Relaxed structures from a DFT study of CH3C(CH)(O)O adsorbed on Ru(10-11)

They can include metastable forms and reference structures, such as a clean host or a free molecule. Learned potentials proposed many of the starting structures, and made any amorphous part.

A slab (C3H4O2Ru56), relaxed in rev-vdW-DF2 with the first 28 atoms held:
65
Lattice="9.7555 0 0 -4.8777 9.4871 0 0 0 22.5" pbc="T T F"
Ru 3.493 0 6
Ru 8.371 1.355 6
Ru 3.493 2.711 6
Ru -1.385 4.066 6
Ru 3.493 5.421 6
Ru -1.385 6.777 6
Ru 3.493 8.132 6
Ru 0.866 0 6.343
Ru 5.743 1.355 6.343
Ru 0.866 2.711 6.343
Ru 5.744 4.066 6.343
Ru 0.866 5.421 6.343
Ru 5.744 6.777 6.343
Ru 0.866 8.132 6.343
Ru 7.241 0 8.058
Ru 2.363 1.355 8.058
Ru 7.241 2.711 8.058
Ru 2.363 4.066 8.058
Ru -2.515 5.421 8.058
Ru 2.363 6.777 8.058
Ru -2.515 8.132 8.058
Ru 4.614 0 8.401
Ru -0.264 1.355 8.401
Ru 4.614 2.711 8.401
Ru -0.264 4.066 8.401
Ru 4.614 5.421 8.401
Ru -0.264 6.777 8.401
Ru 4.614 8.132 8.401
Ru 6.121 1.357 10.12
Ru 6.094 4.071 10.145
Ru 1.22 5.43 10.146
Ru 1.241 8.144 10.12
Ru 1.216 0.006 10.165
Ru 1.21 2.708 10.158
Ru 6.087 6.795 10.159
Ru 8.369 0.005 10.507
Ru 3.466 1.364 10.473
Ru 8.337 2.717 10.488
Ru 3.474 4.067 10.485
Ru -1.402 5.429 10.485
Ru 3.459 6.779 10.484
Ru -1.411 8.136 10.47
Ru 5.04 0.004 12.121
Ru 5.027 2.71 12.14
Ru 0.131 4.078 12.136
Ru 5.012 5.42 12.132
Ru 0.148 6.787 12.137
Ru 0.179 1.398 12.284
Ru 5.053 8.102 12.287
Ru 2.478 0.004 12.443
Ru 2.386 2.773 12.422
Ru 7.214 4.093 12.415
Ru 2.338 5.407 12.415
Ru -2.49 6.73 12.42
Ru 7.155 1.395 12.496
Ru 2.271 8.11 12.503
C 0.805 0.011 13.745
O 8.594 1.204 13.948
O 3.716 8.301 13.947
H 1.694 0.016 14.447
C 9.205 0.009 14.462
C 9.16 0.008 15.967
H 8.113 0.009 16.304
H -0.091 0.906 16.349
H 4.786 8.597 16.349

A slab (C3H4O2Ru56), relaxed in rev-vdW-DF2 with the first 28 atoms held:
65
Lattice="9.7555 0 0 -4.8777 9.4871 0 0 0 22.5" pbc="T T F"
Ru 3.493 0 6
Ru 8.371 1.355 6
Ru 3.493 2.711 6
Ru -1.385 4.066 6
Ru 3.493 5.421 6
Ru -1.385 6.777 6
Ru 3.493 8.132 6
Ru 0.866 0 6.343
Ru 5.743 1.355 6.343
Ru 0.866 2.711 6.343
Ru 5.744 4.066 6.343
Ru 0.866 5.421 6.343
Ru 5.744 6.777 6.343
Ru 0.866 8.132 6.343
Ru 7.241 0 8.058
Ru 2.363 1.355 8.058
Ru 7.241 2.711 8.058
Ru 2.363 4.066 8.058
Ru -2.515 5.421 8.058
Ru 2.363 6.777 8.058
Ru -2.515 8.132 8.058
Ru 4.614 0 8.401
Ru -0.264 1.355 8.401
Ru 4.614 2.711 8.401
Ru -0.264 4.066 8.401
Ru 4.614 5.421 8.401
Ru -0.264 6.777 8.401
Ru 4.614 8.132 8.401
Ru 1.226 0.003 10.145
Ru 6.105 1.369 10.148
Ru 1.227 2.729 10.15
Ru 6.122 4.071 10.15
Ru 1.227 8.128 10.15
Ru 1.207 5.429 10.175
Ru 6.124 6.788 10.15
Ru 8.341 0 10.477
Ru 3.466 1.366 10.479
Ru -1.381 2.695 10.451
Ru 3.481 4.079 10.486
Ru -1.409 5.425 10.477
Ru 3.483 6.777 10.486
Ru -1.379 8.157 10.454
Ru 5.004 0.012 12.126
Ru 0.129 1.356 12.127
Ru 4.995 2.7 12.146
Ru 4.993 8.158 12.147
Ru 0.129 4.065 12.187
Ru 5.019 5.429 12.165
Ru 0.129 6.787 12.189
Ru 2.33 0.028 12.412
Ru 7.209 1.34 12.414
Ru 2.351 2.72 12.421
Ru 2.38 5.426 12.432
Ru 2.35 8.134 12.42
Ru 7.149 3.984 12.559
Ru -2.608 6.878 12.563
O -1.04 4.24 13.905
O -1.041 6.613 13.906
C 6.704 5.426 13.989
C -1.595 5.426 14.506
H 5.906 5.427 14.747
C -1.328 5.425 15.989
H -0.242 5.427 16.162
H -1.766 4.525 16.442
H -1.771 6.32 16.446

A slab (C3H4O2Ru56), relaxed in rev-vdW-DF2 with the first 28 atoms held:
65
Lattice="9.7555 0 0 -4.8777 9.4871 0 0 0 22.5" pbc="T T F"
Ru 3.493 0 6
Ru 8.371 1.355 6
Ru 3.493 2.711 6
Ru -1.385 4.066 6
Ru 3.493 5.421 6
Ru -1.385 6.777 6
Ru 3.493 8.132 6
Ru 0.866 0 6.343
Ru 5.743 1.355 6.343
Ru 0.866 2.711 6.343
Ru 5.744 4.066 6.343
Ru 0.866 5.421 6.343
Ru 5.744 6.777 6.343
Ru 0.866 8.132 6.343
Ru 7.241 0 8.058
Ru 2.363 1.355 8.058
Ru 7.241 2.711 8.058
Ru 2.363 4.066 8.058
Ru -2.515 5.421 8.058
Ru 2.363 6.777 8.058
Ru -2.515 8.132 8.058
Ru 4.614 0 8.401
Ru -0.264 1.355 8.401
Ru 4.614 2.711 8.401
Ru -0.264 4.066 8.401
Ru 4.614 5.421 8.401
Ru -0.264 6.777 8.401
Ru 4.614 8.132 8.401
Ru 1.228 0.016 10.145
Ru 6.1 1.357 10.119
Ru 6.098 4.069 10.141
Ru 6.116 6.775 10.129
Ru 1.241 8.145 10.131
Ru 1.212 2.704 10.158
Ru 1.212 5.429 10.151
Ru 8.359 0.017 10.496
Ru 3.455 1.353 10.49
Ru 8.337 2.713 10.491
Ru 3.469 4.066 10.485
Ru -1.396 5.432 10.494
Ru 3.462 6.791 10.488
Ru -1.388 8.133 10.481
Ru 5.016 2.721 12.144
Ru 0.136 4.078 12.142
Ru 5.008 5.433 12.128
Ru 0.188 6.797 12.138
Ru 5.027 8.129 12.097
Ru 0.182 9.485 12.124
Ru 0.166 1.358 12.31
Ru 2.369 2.762 12.425
Ru 7.208 4.1 12.413
Ru 2.35 5.404 12.425
Ru -2.495 6.738 12.409
Ru 7.154 1.434 12.498
Ru -2.455 9.483 12.452
Ru 2.39 8.119 12.615
C -4.343 9.272 13.731
O 8.592 1.357 13.94
O 3.147 8.606 14.362
H -3.43 9.216 14.399
C 8.997 0.077 14.558
C 9.214 0.316 16.037
H 0.201 1.112 16.185
H 8.264 0.613 16.5
H 4.693 8.876 16.506

A slab (C3H4O2Ru56), relaxed in rev-vdW-DF2 with the first 28 atoms held:
65
Lattice="9.7555 0 0 -4.8777 9.4871 0 0 0 22.5" pbc="T T F"
Ru 3.493 0 6
Ru 8.371 1.355 6
Ru 3.493 2.711 6
Ru -1.385 4.066 6
Ru 3.493 5.421 6
Ru -1.385 6.777 6
Ru 3.493 8.132 6
Ru 0.866 0 6.343
Ru 5.743 1.355 6.343
Ru 0.866 2.711 6.343
Ru 5.744 4.066 6.343
Ru 0.866 5.421 6.343
Ru 5.744 6.777 6.343
Ru 0.866 8.132 6.343
Ru 7.241 0 8.058
Ru 2.363 1.355 8.058
Ru 7.241 2.711 8.058
Ru 2.363 4.066 8.058
Ru -2.515 5.421 8.058
Ru 2.363 6.777 8.058
Ru -2.515 8.132 8.058
Ru 4.614 0 8.401
Ru -0.264 1.355 8.401
Ru 4.614 2.711 8.401
Ru -0.264 4.066 8.401
Ru 4.614 5.421 8.401
Ru -0.264 6.777 8.401
Ru 4.614 8.132 8.401
Ru 6.107 1.353 10.12
Ru 6.095 4.072 10.146
Ru 6.112 6.78 10.14
Ru 1.242 8.148 10.142
Ru 1.226 0.005 10.184
Ru 1.22 2.715 10.165
Ru 1.22 5.433 10.151
Ru 8.354 0.023 10.478
Ru 3.461 1.354 10.482
Ru 8.334 2.723 10.477
Ru 3.474 4.065 10.489
Ru -1.41 5.431 10.488
Ru 3.473 6.783 10.475
Ru -1.389 8.12 10.459
Ru 5.024 2.706 12.141
Ru 0.126 4.101 12.133
Ru 5.004 5.412 12.129
Ru 0.173 6.809 12.146
Ru 4.988 8.094 12.124
Ru 0.135 9.478 12.137
Ru 0.19 1.419 12.232
Ru 2.389 2.785 12.436
Ru 7.213 4.097 12.417
Ru 2.346 5.419 12.416
Ru -2.514 6.757 12.419
Ru 7.142 1.379 12.493
Ru 2.363 8.119 12.548
Ru -2.508 9.445 12.517
O 8.629 1.296 13.891
O 4.053 8.442 13.902
C 1.042 0.573 13.964
C 9.383 0.183 14.467
H 1.574 1.177 14.725
C 9.166 0.151 15.962
H 3.229 9.431 16.174
H -0.312 1.116 16.404
H 4.906 8.843 16.402

A slab (C3H4O2Ru56), relaxed in rev-vdW-DF2 with the first 28 atoms held:
65
Lattice="9.7555 0 0 -4.8777 9.4871 0 0 0 22.5" pbc="T T F"
Ru 3.493 0 6
Ru 8.371 1.355 6
Ru 3.493 2.711 6
Ru -1.385 4.066 6
Ru 3.493 5.421 6
Ru -1.385 6.777 6
Ru 3.493 8.132 6
Ru 0.866 0 6.343
Ru 5.743 1.355 6.343
Ru 0.866 2.711 6.343
Ru 5.744 4.066 6.343
Ru 0.866 5.421 6.343
Ru 5.744 6.777 6.343
Ru 0.866 8.132 6.343
Ru 7.241 0 8.058
Ru 2.363 1.355 8.058
Ru 7.241 2.711 8.058
Ru 2.363 4.066 8.058
Ru -2.515 5.421 8.058
Ru 2.363 6.777 8.058
Ru -2.515 8.132 8.058
Ru 4.614 0 8.401
Ru -0.264 1.355 8.401
Ru 4.614 2.711 8.401
Ru -0.264 4.066 8.401
Ru 4.614 5.421 8.401
Ru -0.264 6.777 8.401
Ru 4.614 8.132 8.401
Ru 6.098 1.358 10.146
Ru 1.211 2.716 10.143
Ru 6.096 4.086 10.149
Ru 1.245 5.424 10.141
Ru 6.103 6.784 10.141
Ru 1.222 8.153 10.15
Ru 1.224 0.004 10.157
Ru 8.338 0.006 10.478
Ru 3.499 1.33 10.509
Ru 8.339 2.716 10.485
Ru 3.472 4.066 10.481
Ru -1.405 5.421 10.475
Ru 3.481 6.784 10.481
Ru -1.396 8.135 10.486
Ru 0.111 1.376 12.131
Ru 5.012 2.736 12.142
Ru 0.153 4.065 12.123
Ru 5.043 5.446 12.148
Ru 0.119 6.74 12.111
Ru 4.996 8.129 12.135
Ru 0.107 9.464 12.233
Ru 7.229 1.368 12.418
Ru 2.343 2.716 12.408
Ru 7.22 4.069 12.418
Ru 2.391 5.409 12.428
Ru 2.385 8.12 12.436
Ru 2.298 0.118 12.484
Ru -2.51 6.754 12.636
C -0.761 6.677 13.907
O -2.352 8.319 14.011
O -0.096 9.022 14.182
H -0.676 5.825 14.597
C -0.97 8.04 14.574
C -1.103 8.026 16.084
H -1.866 7.299 16.393
H -1.385 9.027 16.437
H -0.136 7.748 16.528
